Relaxed surfaces of BaTiO3 (P63/mmc)

Miller indices refer to the conventional cell with roughly a = 5.7 Å, c = 9.5 Å. A slab's termination, or an adsorbate's site, needn't be the most stable one. Unless it was free, the lattice is the bulk crystal's, which may come from another functional.

A (10-10) slab (12 Ba, 36 O and 12 Ti atoms), relaxed in r2SCAN with the first 24 atoms held:
60
Lattice="5.757 0 0 0 9.4666 0 0 0 30.7572" pbc="T T F"
O 0 0 12.886
Ba 2.879 0 12.886
O 0 4.733 12.886
Ba 2.879 4.733 12.886
O 1.28 7.1 13.809
O 4.477 7.1 13.809
Ba 0 2.367 14.548
Ti 0 5.787 14.548
Ti 0 8.413 14.548
O 2.879 2.367 14.731
O 1.439 0 15.379
O 4.318 0 15.379
O 1.439 4.733 15.379
O 4.318 4.733 15.379
O 0 7.1 16.026
Ti 2.879 1.054 16.21
Ti 2.879 3.68 16.21
Ba 2.879 7.1 16.21
O 1.598 2.367 16.949
O 4.159 2.367 16.949
Ba 0 0 17.871
O 2.879 0 17.871
Ba 0 4.733 17.871
O 2.879 4.733 17.871
O 2.879 4.466 7.994
Ba 0 5.049 8.076
O 1.612 6.968 8.938
O 4.145 6.968 8.938
Ti 2.879 5.526 9.403
O 0 2.33 9.689
Ba 2.879 2.277 9.703
Ti 2.879 8.13 9.805
O 1.431 4.686 10.396
O 4.326 4.686 10.396
O 1.483 9.442 10.355
O 4.274 9.442 10.355
Ti 0 0.957 11.012
Ti 0 3.607 11.297
Ba 0 7.07 11.284
O 2.879 7.151 11.257
O 1.29 2.352 11.916
O 4.467 2.352 11.916
O 1.588 7.085 18.841
O 4.169 7.085 18.841
Ba 2.879 2.336 19.473
O 0 2.418 19.501
Ti 2.879 8.341 19.461
Ti 2.879 5.69 19.745
O 1.396 4.708 20.402
O 4.361 4.708 20.402
O 1.448 9.42 20.362
O 4.309 9.42 20.362
Ti 0 3.397 20.952
Ba 0 7.011 21.054
O 2.879 7.063 21.069
Ti 0 0.793 21.354
O 1.266 2.235 21.819
O 4.491 2.235 21.819
Ba 2.879 0.316 22.681
O 0 9.2 22.763

A (10-10) slab (12 Ba, 36 O and 12 Ti atoms), relaxed in r2SCAN with the first 20 atoms held:
60
Lattice="5.757 0 0 0 9.4666 0 0 0 29.8344" pbc="T T F"
O 0 0 12.886
Ba 2.879 0 12.886
O 0 4.733 12.886
Ba 2.879 4.733 12.886
O 1.28 7.1 13.809
O 4.477 7.1 13.809
Ba 0 2.367 14.548
Ti 0 5.787 14.548
Ti 0 8.413 14.548
O 2.879 2.367 14.731
O 1.439 0 15.379
O 4.318 0 15.379
O 1.439 4.733 15.379
O 4.318 4.733 15.379
O 0 7.1 16.026
Ti 2.879 1.054 16.21
Ti 2.879 3.68 16.21
Ba 2.879 7.1 16.21
O 1.598 2.367 16.949
O 4.159 2.367 16.949
O 2.879 0.119 8.083
O 2.879 4.614 8.083
Ba 0 4.973 8.099
Ba 0 9.227 8.099
O 1.535 7.1 8.781
O 4.222 7.1 8.781
Ti 2.879 5.773 9.48
Ti 2.879 8.426 9.48
O 0 2.367 9.619
Ba 2.879 2.367 9.644
O 1.401 4.749 10.407
O 4.356 4.749 10.407
O 1.401 9.451 10.407
O 4.356 9.451 10.407
O 2.879 7.1 11.024
Ti 0 1.036 11.212
Ti 0 3.698 11.212
Ba 0 7.1 11.293
O 1.282 2.367 11.915
O 4.475 2.367 11.915
Ba 0 4.806 17.804
Ba 0 9.394 17.804
O 2.879 0.007 17.882
O 2.879 4.727 17.882
O 1.59 7.1 18.788
O 4.167 7.1 18.788
O 0 2.367 19.542
Ba 2.879 2.367 19.569
Ti 2.879 5.776 19.59
Ti 2.879 8.424 19.59
O 1.381 4.781 20.344
O 4.376 4.781 20.344
O 1.381 9.419 20.344
O 4.376 9.419 20.344
Ti 0 1.126 20.991
Ti 0 3.607 20.991
Ba 0 7.1 20.979
O 2.879 7.1 20.98
O 1.218 2.367 21.743
O 4.539 2.367 21.743

A (11-20) slab (16 Ba, 48 O and 16 Ti atoms), relaxed in r2SCAN with the first 32 atoms held:
80
Lattice="9.4666 0 0 0 9.9714 0 0 0 27.314" pbc="T T F"
Ba 0 0 12.218
Ba 4.733 0 12.218
O 2.367 1.846 12.218
Ti 1.054 3.324 12.218
Ti 3.68 3.324 12.218
Ba 7.1 3.324 12.218
O 0 4.986 12.218
O 4.733 4.986 12.218
Ba 2.367 6.648 12.218
Ti 5.787 6.648 12.218
Ti 8.413 6.648 12.218
O 7.1 8.126 12.218
O 2.367 4.063 13.498
O 7.1 5.909 13.498
O 0 2.493 13.657
O 4.733 2.493 13.657
O 0 7.479 13.657
O 4.733 7.479 13.657
O 7.1 0.923 13.816
O 2.367 9.049 13.816
O 0 0 15.096
O 4.733 0 15.096
Ba 2.367 1.662 15.096
Ti 5.787 1.662 15.096
Ti 8.413 1.662 15.096
O 7.1 3.14 15.096
Ba 0 4.986 15.096
Ba 4.733 4.986 15.096
O 2.367 6.831 15.096
Ti 1.054 8.31 15.096
Ti 3.68 8.31 15.096
Ba 7.1 8.31 15.096
O 4.429 2.651 8.136
O 9.162 7.32 8.136
O 7.028 0.871 8.247
O 2.295 9.101 8.247
Ti 5.562 1.768 9.11
Ti 0.829 8.204 9.11
O 4.692 0.02 9.434
Ba 2.289 1.534 9.408
O 7.089 3.101 9.423
Ba 4.492 4.945 9.447
Ba 9.226 5.026 9.447
O 2.356 6.87 9.423
Ba 7.023 8.437 9.408
O 9.425 9.951 9.434
Ti 8.176 1.489 9.583
Ti 3.442 8.483 9.583
O 0.057 2.556 10.68
O 4.79 7.416 10.68
O 4.734 2.512 10.83
O 0.001 7.459 10.83
O 7.2 0.831 10.887
O 2.383 4.079 10.885
O 7.117 5.893 10.885
O 2.467 9.141 10.887
O 7.117 0.907 16.429
O 2.467 4.155 16.427
O 7.2 5.816 16.427
O 2.383 9.064 16.429
O 0.001 2.474 16.484
O 4.734 7.498 16.484
O 4.79 2.43 16.634
O 0.057 7.542 16.634
Ti 3.442 3.497 17.731
Ti 8.176 6.475 17.731
Ba 9.226 0.041 17.867
O 2.356 1.884 17.891
Ba 7.023 3.452 17.906
O 4.692 5.006 17.88
O 9.425 4.966 17.88
Ba 2.289 6.52 17.906
O 7.089 8.087 17.891
Ba 4.492 9.931 17.867
Ti 0.829 3.218 18.204
Ti 5.562 6.754 18.204
O 2.295 4.115 19.067
O 7.028 5.856 19.067
O 9.162 2.335 19.178
O 4.429 7.637 19.178

A (11-22) slab (20 Ba, 60 O and 20 Ti atoms), relaxed in r2SCAN with the first 32 atoms held:
100
Lattice="9.9714 0 0 0 11.0797 0 0 0 28.0971" pbc="T T F"
Ti 1.662 1.648 12.271
Ti 3.324 7.188 12.271
O 4.063 5.401 12.683
O 0.923 10.941 12.683
O 0 2.548 12.819
Ba 4.986 2.548 12.819
Ba 0 8.088 12.819
O 4.986 8.088 12.819
O 9.049 5.236 12.955
O 5.909 10.776 12.955
Ti 8.31 3.449 13.366
Ti 6.648 8.989 13.366
O 2.493 1.801 14.049
O 7.479 1.801 14.049
Ba 1.662 4.571 14.049
O 6.831 4.571 14.049
O 2.493 7.341 14.049
O 7.479 7.341 14.049
Ba 3.324 10.11 14.049
O 8.126 10.11 14.049
Ti 6.648 0.152 14.731
Ti 8.31 5.692 14.731
O 9.049 3.905 15.142
O 5.909 9.445 15.142
Ba 0 1.053 15.278
O 4.986 1.053 15.278
O 0 6.593 15.278
Ba 4.986 6.593 15.278
O 4.063 3.74 15.414
O 0.923 9.28 15.414
Ti 3.324 1.953 15.826
Ti 1.662 7.493 15.826
O 9.884 6.106 7.707
O 5.957 2.58 8.136
O 5.074 10.998 8.12
Ba 0.009 0.453 8.292
O 7.536 7.963 8.383
Ti 6.455 0.811 8.634
Ti 8.42 6.367 8.57
Ba 1.785 7.295 9.113
O 2.273 10.322 9.131
O 7.77 10.5 9.06
Ba 3.492 1.994 9.187
O 8.261 2.149 9.211
O 2.466 4.631 9.305
O 7.525 4.89 9.268
Ti 6.804 3.231 9.667
Ti 8.292 8.854 9.858
O 9.112 7.039 10.153
O 5.958 1.223 10.335
O 9.943 9.581 10.283
O 5.039 3.935 10.435
Ba 4.869 9.649 10.365
O 0.913 1.28 10.451
Ba 0.117 4.135 10.501
O 4.105 6.761 10.466
Ti 3.462 4.916 10.768
Ti 1.737 10.442 10.846
O 3.16 0.504 11.517
O 7.367 8.842 11.46
Ba 8.326 0.612 11.644
O 7.507 3.293 11.634
O 1.837 6.166 11.573
O 2.513 8.852 11.562
O 2.521 3.255 11.659
Ba 6.565 5.971 11.672
Ba 6.565 3.17 16.426
O 2.521 5.886 16.438
O 2.513 0.289 16.535
O 1.837 2.976 16.524
O 7.507 5.848 16.463
Ba 8.326 8.529 16.453
O 7.367 0.299 16.637
O 3.16 8.637 16.58
Ti 3.462 4.225 17.329
Ti 1.737 9.778 17.251
O 4.105 2.381 17.631
Ba 0.117 5.006 17.596
O 0.913 7.861 17.646
O 5.039 5.206 17.662
Ba 4.869 10.572 17.732
O 5.958 7.918 17.762
O 9.943 10.64 17.814
O 9.112 2.102 17.944
Ti 8.292 0.287 18.24
Ti 6.804 5.91 18.43
O 7.525 4.251 18.829
O 2.466 4.511 18.792
O 8.261 6.993 18.886
Ba 3.492 7.147 18.91
Ba 1.785 1.846 18.984
O 7.77 9.721 19.037
O 2.273 9.899 18.966
Ti 8.42 2.774 19.527
Ti 6.455 8.33 19.463
O 7.536 1.178 19.714
Ba 0.009 8.688 19.805
O 5.957 6.561 19.961
O 5.074 9.223 19.977
O 9.884 3.035 20.39

A (11-23) slab (20 Ba, 60 O and 20 Ti atoms), relaxed in r2SCAN with the first 37 atoms held:
100
Lattice="9.9714 0 0 4.9857 12.8136 0 0 0 26.3156" pbc="T T F"
O 9.049 0.288 11.207
Ti 13.295 11.269 11.268
O 4.986 3.114 11.622
Ba 9.971 3.114 11.622
O 7.479 9.521 11.622
O 12.464 9.521 11.622
O 10.894 5.94 12.036
Ti 11.633 7.772 11.975
Ba 6.648 12.239 12.153
O 11.817 12.239 12.153
Ti 6.648 3.892 12.332
O 5.909 5.725 12.271
O 2.493 2.144 12.685
O 7.479 2.144 12.685
Ba 4.986 8.551 12.685
O 9.971 8.551 12.685
Ti 8.31 0.396 13.038
O 14.034 11.376 13.099
Ba 3.324 4.862 13.217
O 8.126 4.862 13.217
O 9.049 11.162 13.334
Ti 8.31 9.329 13.395
Ba 4.986 1.174 13.748
O 9.971 1.174 13.748
O 7.479 7.581 13.748
O 12.464 7.581 13.748
Ti 6.648 5.832 14.101
O 5.909 4 14.162
O 6.831 10.299 14.28
Ba 11.633 10.299 14.28
O 10.894 3.785 14.397
Ti 1.662 1.953 14.458
O 2.493 0.204 14.812
O 7.479 0.204 14.812
O 4.986 6.611 14.812
Ba 9.971 6.611 14.812
Ti 8.31 11.269 15.165
O 5.959 9.291 8.046
Ba 1.665 3.448 8.082
O 6.569 3.423 8.236
O 7.576 5.969 8.167
Ti 7.008 7.715 8.392
O 9.177 2.617 8.456
O 2.641 5.893 8.545
O 9.851 12.36 8.591
Ti 8.071 4.097 8.744
Ba 9.831 0.029 8.787
O 3.908 2.17 9.068
Ba 3.41 8.626 9.078
O 8.24 8.738 9.165
Ti 3.496 0.318 9.309
O 7.244 11.563 9.426
O 10.054 5.012 9.473
O 12.731 11.392 9.522
Ba 4.959 5.094 9.64
Ti 6.66 9.877 9.802
Ba 6.519 1.281 9.867
O 5.992 7.561 9.868
O 1.722 1.437 10.026
Ti 11.541 5.947 10.024
O 10.933 7.75 10.106
Ba 10.065 10.46 10.521
O 2.508 4.076 10.604
O 7.563 4.064 10.596
O 5.042 10.36 10.576
Ti 3.217 2.427 10.931
O 4.04 0.436 11.036
O 3.173 6.906 11.119
Ba 8.435 6.717 11.152
Ba 8.429 2.949 15.199
O 9.099 9.372 15.231
O 3.167 2.849 15.297
O 4.039 9.395 15.387
Ti 3.156 7.275 15.572
O 2.494 5.594 15.799
O 7.449 5.633 15.942
Ba 5.058 12.066 15.897
O 10.033 12.203 15.86
O 0.95 2.004 16.301
Ti 1.64 3.812 16.438
O 11.745 8.312 16.365
Ba 6.551 8.482 16.435
O 5.948 2.269 16.544
Ti 11.643 12.659 16.646
Ba 4.856 4.674 16.8
O 7.772 11.08 16.891
O 9.918 4.727 16.951
Ti 13.521 9.397 17.126
O 12.235 11.008 17.051
O 4.109 7.573 17.243
O 8.183 1.108 17.276
Ba 3.367 1.069 17.384
Ti 8.344 5.392 17.557
Ba 9.862 9.479 17.673
O 2.691 3.592 17.826
O 4.903 10.213 17.824
Ti 6.909 2.093 18.021
O 8.478 7.099 18.017
O 7.299 3.98 18.332
O 5.924 0.532 18.377
